Relaxed crystal structures

Ir2GaAs (Pmn21), relaxed in r2SCAN+rVV10:
{"group": "Pmn2_1", "cell": {"a": 3.578, "b": 5.576, "c": 6.207}, "sites": [["Ir", "2a", 0, 0.7479, 0.192], ["Ir", "2a", 0, 0.2593, 0.2836], ["Ga", "2a", 0, 0.947, 0.5715], ["As", "2a", 0, 0.4279, 0.9122]]}

Rh2GaAs (Pmn21), relaxed in r2SCAN+rVV10:
{"group": "Pmn2_1", "cell": {"a": 3.223, "b": 5.717, "c": 6.484}, "sites": [["Rh", "2a", 0, 0.7457, 0.197], ["Rh", "2a", 0, 0.2626, 0.293], ["Ga", "2a", 0, 0.9484, 0.5557], ["As", "2a", 0, 0.4337, 0.9328]]}

Rh7Ga2As3 (R-3m), relaxed in r2SCAN+rVV10:
{"group": "R-3m", "cell": {"a": 4.09, "c": 36.606}, "sites": [["As", "3a", 0, 0, 0], ["As", "6c", 0, 0, 0.4189], ["Ga", "6c", 0, 0, 0.1434], ["Rh", "6c", 0, 0, 0.0687], ["Rh", "6c", 0, 0, 0.2168], ["Rh", "6c", 0, 0, 0.3541], ["Rh", "3b", 0, 0, 0.5]]}

Rh2Ga3As4 (P-4m2), relaxed in r2SCAN+rVV10:
{"group": "P-4m2", "cell": {"a": 4.097, "c": 10.998}, "sites": [["Rh", "1a", 0, 0, 0], ["Rh", "1b", 0.5, 0.5, 0], ["As", "2g", 0, 0.5, 0.12], ["Ga", "2f", 0.5, 0.5, 0.2511], ["As", "2g", 0, 0.5, 0.6259], ["Ga", "1d", 0, 0, 0.5]]}

Rh2Ga3As4 (P-4m2), no spin, relaxed in r2SCAN+rVV10:
{"group": "P-4m2", "cell": {"a": 4.102, "c": 10.968}, "sites": [["Rh", "1a", 0, 0, 0], ["Rh", "1b", 0.5, 0.5, 0], ["As", "2g", 0, 0.5, 0.1194], ["Ga", "2f", 0.5, 0.5, 0.2509], ["As", "2g", 0, 0.5, 0.626], ["Ga", "1d", 0, 0, 0.5]]}

Hf2GaAs3 (P-4m2), relaxed in r2SCAN+rVV10:
{"group": "P-4m2", "cell": {"a": 3.661, "c": 8.198}, "sites": [["Ga", "1a", 0, 0, 0], ["As", "1b", 0.5, 0.5, 0], ["Hf", "2g", 0, 0.5, 0.2722], ["As", "2g", 0, 0.5, 0.6191]]}

Ru2GaAs (P21), relaxed in r2SCAN+rVV10:
{"group": "P2_1", "cell": {"a": 4.909, "b": 4.84, "c": 4.807, "beta": 87.6}, "sites": [["Ru", "2a", 0.1242, 0.135, 0.886], ["Ru", "2a", 0.3732, 0.8751, 0.3653], ["Ga", "2a", 0.8414, 0.8486, 0.5827], ["As", "2a", 0.6742, 0.1789, 0.0986]]}

RuGa (Pm-3m), relaxed in r2SCAN+rVV10:
{"group": "Pm-3m", "cell": {"a": 2.99}, "sites": [["Ru", "1a", 0, 0, 0], ["Ga", "1b", 0.5, 0.5, 0.5]]}

Ru4Ga3As3 (C222), relaxed in r2SCAN+rVV10:
{"group": "C222", "cell": {"a": 8.076, "b": 8.134, "c": 9.254}, "sites": [["Ru", "4i", 0, 0, 0.2581], ["Ru", "2b", 0, 0.5, 0], ["Ru", "2c", 0.5, 0, 0.5], ["Ru", "4k", 0.25, 0.25, 0.8861], ["Ru", "4k", 0.25, 0.25, 0.3639], ["Ga", "4e", 0.1665, 0, 0], ["Ga", "8l", 0.2908, 0.9317, 0.3284], ["As", "4h", 0, 0.1833, 0.5], ["As", "8l", 0.9367, 0.725, 0.1584]]}

Ru3GaAs2 (Pnma), relaxed in r2SCAN+rVV10:
{"group": "Pnma", "cell": {"a": 5.887, "b": 9.298, "c": 6.441}, "sites": [["Ru", "4c", 0.0068, 0.25, 0.1996], ["Ru", "8d", 0.011, 0.5751, 0.2037], ["Ga", "4c", 0.1933, 0.25, 0.5603], ["As", "8d", 0.1956, 0.5863, 0.5562]]}

Rh3GaAs2 (Pnma), relaxed in r2SCAN+rVV10:
{"group": "Pnma", "cell": {"a": 5.565, "b": 10.544, "c": 6.204}, "sites": [["Rh", "4c", 0.0031, 0.25, 0.2004], ["Rh", "8d", 0.0025, 0.5738, 0.203], ["Ga", "4c", 0.1986, 0.25, 0.5918], ["As", "8d", 0.1887, 0.5894, 0.5705]]}

Ir3GaAs2 (Pnma), relaxed in r2SCAN:
{"group": "Pnma", "cell": {"a": 5.556, "b": 11.017, "c": 6.169}, "sites": [["Ir", "4c", 0.0028, 0.25, 0.2037], ["Ir", "8d", -0.0095, 0.5755, 0.2052], ["Ga", "4c", 0.2058, 0.25, 0.6], ["As", "8d", 0.1812, 0.5901, 0.5765]]}

Rh2GaAs (Pmc21), relaxed in r2SCAN+rVV10:
{"group": "Pmc2_1", "cell": {"a": 3.342, "b": 6.352, "c": 5.679}, "sites": [["Rh", "2a", 0, 0.9585, 0.003], ["Ga", "2a", 0, 0.3199, 0.2024], ["Rh", "2b", 0.5, 0.549, 1.002], ["As", "2b", 0.5, 0.1858, 0.8184]]}

Ru3GaAs2 (P212121), relaxed in r2SCAN+rVV10:
{"group": "P2_12_12_1", "cell": {"a": 14.593, "b": 4.909, "c": 4.89}, "sites": [["Ru", "4a", 0.0414, 0.1461, 0.1005], ["Ru", "4a", 0.3695, 0.0951, 0.1071], ["Ru", "4a", 0.7089, 0.1124, 0.1485], ["As", "4a", 0.2799, 0.8261, 0.7983], ["As", "4a", 0.9427, 0.849, 0.8477], ["Ga", "4a", 0.6108, 0.8229, 0.852]]}

Ru2GaAs (P21), relaxed in r2SCAN:
{"group": "P2_1", "cell": {"a": 9.835, "b": 4.826, "c": 4.867, "beta": 89.92}, "sites": [["Ru", "2a", 0.0612, 0.135, 0.8533], ["Ru", "2a", 0.1903, 0.8833, 0.3594], ["Ru", "2a", 0.3156, 0.3587, 0.6146], ["Ru", "2a", 0.4338, 0.6176, 0.1087], ["As", "2a", 0.0907, 0.3418, 0.4031], ["Ga", "2a", 0.1705, 0.668, 0.8935], ["As", "2a", 0.3391, 0.1549, 0.0707], ["Ga", "2a", 0.422, 0.8304, 0.5799]]}

Rh3GaAs2 (P21/m), relaxed in r2SCAN+rVV10:
{"group": "P2_1/m", "cell": {"a": 8.356, "b": 3.516, "c": 12.812, "beta": 102.48}, "sites": [["Ga", "2e", 0.9922, 0.25, 0.0821], ["Ga", "2e", 0.391, 0.25, 0.0376], ["As", "2e", 0.6573, 0.25, 0.4245], ["As", "2e", 0.0497, 0.25, 0.3709], ["As", "2e", 0.3178, 0.25, 0.7692], ["As", "2e", 0.712, 0.25, 0.7082], ["Rh", "2e", 0.7883, 0.25, 0.8978], ["Rh", "2e", 0.707, 0.25, 0.1061], ["Rh", "2e", 0.4786, 0.25, 0.2423], ["Rh", "2e", 0.3669, 0.25, 0.4345], ["Rh", "2e", 0.1325, 0.25, 0.5629], ["Rh", "2e", 0.0225, 0.25, 0.7582]]}
